Relaxed surfaces of MgCdSe2 (I-42d)

Miller indices refer to the conventional cell with roughly a = 6.0 Å, c = 12.0 Å. A slab's termination, or an adsorbate's site, needn't be the most stable one. Unless it was free, the lattice is the bulk crystal's, which may come from another functional.

A (110) slab (6 Cd, 6 Mg and 12 Se atoms), relaxed in r2SCAN+rVV10:
24
Lattice="7.3691 0 0 -2.4738 6.9415 0 0 0 25.101" pbc="T T F"
Se 0.014 2.643 7.001
Se 2.364 6.065 7.119
Mg 2.201 3.643 7.703
Cd 7.081 0.2 7.755
Cd -1.139 3.411 9.222
Mg 1.27 6.892 9.257
Se 3.73 2.517 9.359
Se -1.143 6.051 9.482
Se 2.537 6.076 11.377
Se 0.032 2.515 11.469
Cd 2.522 3.425 11.56
Mg -2.398 6.889 11.565
Mg -1.161 3.418 13.536
Cd 1.286 6.896 13.541
Se -1.205 5.986 13.632
Se 3.774 2.606 13.724
Se 0.094 2.581 15.619
Se 2.494 5.988 15.742
Mg 2.507 3.422 15.844
Cd -2.376 6.881 15.879
Cd 5.844 3.671 17.346
Mg 3.438 0.172 17.398
Se 3.601 2.595 17.982
Se -1.222 6.114 18.1

A (102) slab (10 Cd, 10 Mg and 20 Se atoms), relaxed in r2SCAN+rVV10:
40
Lattice="6.0061 0 0 0 17.0107 0 0 0 22.989" pbc="T T F"
Se 1.491 4.308 7.011
Se 1.405 -0.001 7.087
Se 1.538 8.504 7.063
Se 1.445 12.695 7.142
Mg 2.723 6.389 7.645
Cd 2.676 2.138 7.724
Mg 2.717 10.617 7.672
Cd 2.666 14.871 7.747
Mg 0.102 0.007 9.279
Cd 0.16 4.273 9.275
Cd 0.16 8.5 9.294
Se 4.609 10.659 9.334
Mg 0.105 12.74 9.3
Se 4.635 2.102 9.431
Se 4.554 6.384 9.375
Se 4.692 14.88 9.379
Se 1.577 0.07 11.421
Mg 3.122 2.135 11.494
Se 1.663 4.258 11.494
Mg 3.122 6.381 11.495
Cd 3.092 10.632 11.501
Se 1.496 12.764 11.494
Cd 3.092 14.895 11.488
Se 1.577 8.447 11.567
Se 4.554 2.132 13.614
Se 4.635 6.415 13.558
Se 4.692 10.647 13.61
Cd 0.16 0.016 13.695
Cd 0.16 4.244 13.714
Mg 0.102 8.51 13.71
Mg 0.105 12.788 13.689
Se 4.609 14.868 13.655
Cd 2.666 10.656 15.242
Mg 2.723 2.127 15.344
Cd 2.676 6.378 15.265
Mg 2.717 14.91 15.317
Se 1.445 12.833 15.847
Se 1.538 0.013 15.926
Se 1.405 8.518 15.902
Se 1.491 4.209 15.978

A (103) slab (16 Cd, 16 Mg and 32 Se atoms), relaxed in r2SCAN+rVV10 with the first 22 atoms held:
64
Lattice="11.2451 0 0 3.208 11.576 0 0 0 27.7311" pbc="T T F"
Se 3.973 3.573 11.82
Se 5.577 9.361 11.82
Cd 5.64 1.553 12.197
Cd 7.244 7.341 12.197
Se 8.07 2.514 12.614
Se 9.673 8.302 12.614
Cd 9.658 0.44 13.031
Cd 11.262 6.228 13.031
Se 0.882 1.314 13.408
Se 2.486 7.102 13.408
Mg 4.036 5.114 13.866
Mg 5.64 10.902 13.866
Se 4.822 0.146 14.283
Se 6.426 5.934 14.283
Mg 8.054 4 14.7
Mg 9.658 9.789 14.7
Se 10.406 4.907 15.158
Se 12.01 10.695 15.158
Cd 0.828 2.887 15.534
Cd 2.432 8.675 15.534
Se 3.258 3.848 15.952
Se 4.862 9.636 15.952
Se 6.763 9.678 7.324
Se 4.673 2.945 7.606
Mg 3.85 0.57 8.29
Se 9.034 2.628 8.328
Se 10.517 8.238 8.325
Mg 8.057 7.816 8.454
Mg 6.694 1.919 8.587
Se 3.442 7.155 9.159
Se 1.523 0.91 9.324
Cd 12.15 6.557 9.337
Cd 5.143 9.771 9.271
Cd 10.177 0.647 9.373
Cd 4.695 4.797 9.512
Se 5.756 0.051 10.043
Se 7.229 5.878 9.961
Mg 8.897 3.958 10.518
Mg 10.426 9.58 10.475
Se 11.359 4.614 10.922
Se 12.835 10.303 11.002
Mg 1.689 2.554 11.308
Mg 3.28 8.349 11.407
Cd 6.312 7.474 16.298
Cd 4.707 1.697 16.437
Se 8.864 8.363 16.656
Se 7.201 2.716 16.78
Mg 8.841 0.75 17.243
Mg 10.536 6.518 17.224
Se 11.228 1.544 17.616
Se 12.947 7.335 17.732
Mg 3.273 5.231 18.188
Cd 7.387 4.805 18.348
Se 4.059 0.095 18.447
Mg 5.622 9.615 18.421
Cd 9.411 10.18 18.399
Se 5.5 6.595 18.643
Cd 11.27 3.743 19.121
Cd 13.389 9.532 19.181
Mg 1.878 1.106 19.392
Se 9.579 5.591 19.41
Se 11.43 11.2 19.458
Se 2.428 3.571 19.991
Se 4.266 10.362 20.356

A (100) slab (8 Cd, 8 Mg and 16 Se atoms), relaxed in r2SCAN+rVV10:
32
Lattice="6.0061 0 0 0 12.0444 0 0 0 26.3923" pbc="T T F"
Cd 3.072 8.949 8.381
Se 1.421 1.384 8.613
Se 4.806 10.675 8.592
Se 4.515 4.678 8.739
Se 1.29 7.304 8.727
Mg 3.003 2.966 9.646
Cd 6.001 3.013 10.075
Cd 2.95 11.867 10.06
Mg 3.022 6.1 10.214
Mg 0.033 9.031 10.165
Se 4.35 1.55 11.699
Se 1.671 4.411 11.695
Se 4.47 7.643 11.663
Se 1.464 10.478 11.74
Mg 5.987 0.052 13.017
Cd 5.99 6.013 13.042
Mg 2.984 2.959 13.375
Cd 2.987 9.043 13.35
Se 1.347 1.461 14.693
Se 4.467 4.577 14.652
Se 1.467 7.412 14.73
Se 4.674 10.644 14.698
Mg 3.036 6.025 16.227
Mg 0.019 8.956 16.178
Cd 5.953 3.189 16.333
Cd 2.998 12.042 16.317
Mg 0 0.045 16.747
Se 4.293 7.752 17.665
Se 1.512 10.378 17.653
Se 4.424 1.627 17.779
Se 1.802 4.38 17.8
Cd 0.069 6.106 18.011
